Relaxed crystal structures

LiNi6O7 (R-3), relaxed in r2SCAN+U:
{"group": "R-3", "cell": {"a": 7.765, "c": 7.195}, "sites": [["Li", "3a", 0, 0, 0], ["Ni", "18f", 0.4276, 0.1435, 0.0022], ["O", "3b", 0, 0, 0.5], ["O", "18f", 0.7561, 0.8053, 0.172]]}

LiNi7O8 (P-1), relaxed in r2SCAN:
{"group": "P-1", "cell": {"a": 5.064, "b": 5.074, "c": 5.836, "alpha": 90.01, "beta": 106.85, "gamma": 99.39}, "sites": [["Li", "1a", 0, 0, 0], ["Ni", "2i", 0.4993, 0.7551, 0.124], ["Ni", "2i", -0.0001, 0.5023, 0.2462], ["Ni", "2i", 0.4956, 0.2489, 0.3722], ["Ni", "1b", 0, 0, 0.5], ["O", "2i", 0.2586, 0.3819, 0.0684], ["O", "2i", 0.7404, 0.1297, 0.1945], ["O", "2i", 0.2564, 0.8659, 0.3249], ["O", "2i", 0.7496, 0.6291, 0.4415]]}

LiNi7O8 (Cmmm), relaxed in r2SCAN:
{"group": "Cmmm", "cell": {"a": 8.297, "b": 5.844, "c": 5.856}, "sites": [["Li", "2a", 0, 0, 0], ["Ni", "2b", 0.5, 0, 0], ["Ni", "2c", 0.5, 0, 0.5], ["Ni", "2d", 0, 0, 0.5], ["Ni", "8m", 0.25, 0.25, 0.2476], ["O", "8n", 0, 0.2686, 0.2682], ["O", "4g", 0.2504, 0, 0], ["O", "4h", 0.2452, 0, 0.5]]}

LiNi7O8 (Fm-3m), relaxed in r2SCAN:
{"group": "Fm-3m", "cell": {"a": 8.275}, "sites": [["Li", "4a", 0, 0, 0], ["Ni", "4b", 0.5, 0.5, 0.5], ["Ni", "24d", 0, 0.25, 0.25], ["O", "8c", 0.25, 0.25, 0.25], ["O", "24e", 0.2597, 0, 0]]}
